Relaxed surfaces of YCu6O8 (Fm-3m)

Miller indices refer to the conventional cell with roughly a = 9.3 Å. A slab's termination, or an adsorbate's site, needn't be the most stable one. Unless it was free, the lattice is the bulk crystal's, which may come from another functional.

A (111) slab with CO added as an adsorbate (CCu12O17Y2, net moment 0.5 μB), relaxed in RPBE with the first 19 atoms held:
32
Lattice="6.6637 0 0 -3.3319 5.7709 0 0 0 24.6396" pbc="T T F"
O 3.332 1.924 6.232
Cu 3.332 0.069 6.76
Cu 1.726 2.851 6.76
Cu 4.938 2.851 6.76
O 0 3.847 6.848
O 3.332 0.287 8.744
O 1.915 2.742 8.744
O 4.749 2.742 8.744
Cu 1.666 0.962 9.503
Cu 4.998 0.962 9.503
Y 0 3.847 9.503
Cu 3.332 3.847 9.503
O 0 1.635 10.288
O -1.916 4.954 10.288
O 1.916 4.954 10.288
O 0 3.847 11.852
Cu 0 1.924 12.229
Cu -1.666 4.809 12.229
Cu 1.666 4.809 12.229
O 0 0 12.669
O 0 2.148 14.219
O -1.472 4.697 14.219
O 1.472 4.697 14.219
Y 0 0 14.917
Cu -1.627 2.908 14.944
Cu 1.627 2.908 14.944
Cu 0 5.726 14.944
O 2.147 1.24 15.857
O 4.517 1.24 15.857
O 3.332 3.292 15.857
C 3.332 1.924 16.612
O 3.332 1.924 17.82

A (111) slab with CO added as an adsorbate (CCu12O17Y2, net moment 1.1 μB), relaxed in RPBE with the first 19 atoms held:
32
Lattice="6.6637 0 0 -3.3319 5.7709 0 0 0 24.6396" pbc="T T F"
O 3.332 1.924 6.232
Cu 3.332 0.069 6.76
Cu 1.726 2.851 6.76
Cu 4.938 2.851 6.76
O 0 3.847 6.848
O 3.332 0.287 8.744
O 1.915 2.742 8.744
O 4.749 2.742 8.744
Cu 1.666 0.962 9.503
Cu 4.998 0.962 9.503
Y 0 3.847 9.503
Cu 3.332 3.847 9.503
O 0 1.635 10.288
O -1.916 4.954 10.288
O 1.916 4.954 10.288
O 0 3.847 11.852
Cu 0 1.924 12.229
Cu -1.666 4.809 12.229
Cu 1.666 4.809 12.229
O -3.327 5.769 12.651
O 1.431 4.705 14.142
O -1.438 4.675 14.15
O -0.01 2.13 14.355
Cu -0.007 5.653 14.916
Y 3.332 5.677 14.932
Cu 1.652 2.915 15.007
Cu 4.981 2.9 15.004
O 3.322 3.569 15.592
O 2.196 1.009 16.107
O 4.444 1.016 16.123
C 3.316 1.3 16.874
O 3.304 1.691 18.01

A (111) slab with H added as an adsorbate (Cu12HO16Y2, net moment 1.1 μB), relaxed in RPBE with the first 19 atoms held:
31
Lattice="6.6637 0 0 -3.3319 5.7709 0 0 0 24.6396" pbc="T T F"
O 3.332 1.924 6.232
Cu 3.332 0.069 6.76
Cu 1.726 2.851 6.76
Cu 4.938 2.851 6.76
O 0 3.847 6.848
O 3.332 0.287 8.744
O 1.915 2.742 8.744
O 4.749 2.742 8.744
Cu 1.666 0.962 9.503
Cu 4.998 0.962 9.503
Y 0 3.847 9.503
Cu 3.332 3.847 9.503
O 0 1.635 10.288
O -1.916 4.954 10.288
O 1.916 4.954 10.288
O 0 3.847 11.852
Cu 0 1.924 12.229
Cu -1.666 4.809 12.229
Cu 1.666 4.809 12.229
O -3.327 5.768 12.651
O -1.392 4.651 14.15
O -0.014 2.215 14.19
O 1.407 4.675 14.19
Cu -1.675 2.909 14.925
Cu 1.696 2.868 14.925
Y -3.273 5.736 14.941
Cu -0.025 5.767 14.925
O 1.92 1.096 15.631
O 3.343 3.56 15.631
O 4.735 1.113 15.846
H 4.18 1.434 16.581

A (111) slab with CO2H added as an adsorbate (CCu12HO18Y2, net moment 1 μB), relaxed in r2SCAN with the first 15 atoms held:
34
Lattice="6.5073 0 0 -3.2536 5.6355 0 0 0 24.4675" pbc="T T F"
O 0 3.757 6.252
Cu -1.567 2.853 6.784
Cu 1.567 2.853 6.784
Cu 0 5.566 6.784
O 3.254 1.878 6.865
O -1.365 2.969 8.695
O 1.365 2.969 8.695
O 0 5.333 8.695
Cu 0 1.878 9.456
Y 3.254 1.878 9.456
Cu -1.627 4.696 9.456
Cu 1.627 4.696 9.456
O 1.365 0.788 10.217
O 5.143 0.788 10.217
O 3.254 4.06 10.217
O 3.243 1.884 11.725
Cu 1.609 0.947 12.138
Cu 4.895 0.928 12.094
Cu 3.239 3.763 12.144
O -3.247 5.627 12.57
O 1.852 1.127 14.047
O 4.627 1.082 13.953
O 3.201 3.472 14.064
Cu 3.278 0.04 14.689
Cu 4.857 2.784 14.715
Cu 1.57 2.842 14.752
Y 6.406 0.046 14.925
O -0.018 2.212 15.417
O 1.303 4.524 15.502
O -1.354 4.575 15.501
C -1.453 4.737 16.847
H 0.368 4.32 16.868
O -2.531 5.123 17.279
O -0.378 4.505 17.53

A (111) slab with CO2H added as an adsorbate (CCu12HO18Y2, net moment 3 μB), relaxed in r2SCAN with the first 15 atoms held:
34
Lattice="6.5073 0 0 -3.2536 5.6355 0 0 0 24.4675" pbc="T T F"
O 0 2.191 6.632
O -1.357 4.54 6.632
O 1.357 4.54 6.632
Y 0 0 7.163
Cu -1.599 2.834 7.262
Cu 1.599 2.834 7.262
Cu 0 5.603 7.262
O 1.907 1.101 7.936
O 4.6 1.101 7.936
O 3.254 3.433 7.936
O 0 0 9.456
Cu 1.627 0.939 9.836
Cu 4.88 0.939 9.836
Cu 3.254 3.757 9.836
O 3.254 1.878 10.217
O 1.368 0.789 11.732
O 5.134 0.78 11.743
O 3.243 4.056 11.743
Cu 0.007 1.866 12.47
Cu -1.633 4.708 12.47
Cu 1.609 4.686 12.497
Y 3.251 1.877 12.556
O -1.337 2.985 13.158
O 1.354 2.944 13.262
O -0.027 5.336 13.262
O 3.378 1.95 14.889
Cu -1.493 2.895 15.063
Cu 1.739 3.067 15.159
Cu 0.273 5.607 15.159
O 0.012 3.763 15.6
O 4.698 0.264 16.703
O 2.578 3.934 16.704
C 2.261 5.061 17.164
H 2.785 5.364 18.084

A (111) slab with CO2H added as an adsorbate (CCu12HO18Y2, net moment 2.9 μB), relaxed in r2SCAN with the first 15 atoms held:
34
Lattice="6.5073 0 0 -3.2536 5.6355 0 0 0 24.4675" pbc="T T F"
O 0 2.191 6.632
O -1.357 4.54 6.632
O 1.357 4.54 6.632
Y 0 0 7.163
Cu -1.599 2.834 7.262
Cu 1.599 2.834 7.262
Cu 0 5.603 7.262
O 1.907 1.101 7.936
O 4.6 1.101 7.936
O 3.254 3.433 7.936
O 0 0 9.456
Cu 1.627 0.939 9.836
Cu 4.88 0.939 9.836
Cu 3.254 3.757 9.836
O 3.254 1.878 10.217
O 1.374 0.793 11.737
O 5.134 0.775 11.745
O 3.238 4.059 11.745
Cu 0.01 1.874 12.475
Y 3.246 1.874 12.543
Cu -1.626 4.708 12.475
Cu 1.62 4.692 12.52
O -1.351 2.977 13.16
O 1.361 2.968 13.287
O -0.003 5.33 13.287
O 3.304 1.908 14.871
Cu -1.566 2.853 15.054
Cu 1.549 2.752 15.205
Cu -0.095 5.601 15.205
O -0.083 3.709 15.582
O 2.814 0.309 17.078
O 1.675 2.282 17.078
C 2.265 1.308 17.607
H 2.289 1.321 18.709

A (111) slab with OH added as an adsorbate (Cu12HO17Y2, net moment 0.6 μB), relaxed in RPBE with the first 18 atoms held:
32
Lattice="6.6637 0 0 -3.3319 5.7709 0 0 0 24.6396" pbc="T T F"
O 1.922 1.109 6.631
O 4.742 1.109 6.631
O 3.332 3.552 6.631
Y 0 0 7.215
Cu 3.332 0.037 7.269
Cu 1.698 2.867 7.269
Cu 4.965 2.867 7.269
O 0 2.241 7.969
O -1.391 4.65 7.969
O 1.391 4.65 7.969
O 0 0 9.533
Cu 0 1.924 9.911
Cu -1.666 4.809 9.911
Cu 1.666 4.809 9.911
O 0 3.847 10.288
O 0 1.635 11.852
O -1.916 4.954 11.852
O 1.916 4.954 11.852
Cu 1.677 0.965 12.587
Cu 4.998 0.96 12.631
Cu 3.334 3.838 12.587
Y -0.011 3.851 12.683
O 1.94 2.731 13.325
O 3.341 0.311 13.398
O 4.729 2.721 13.392
O 0.043 3.805 15.023
Cu 2.997 0.07 15.349
Cu 1.676 2.878 15.278
Cu 4.767 3.13 15.346
O 3.197 1.999 15.863
O -1.737 4.842 16.431
H -2.49 5.272 16.868
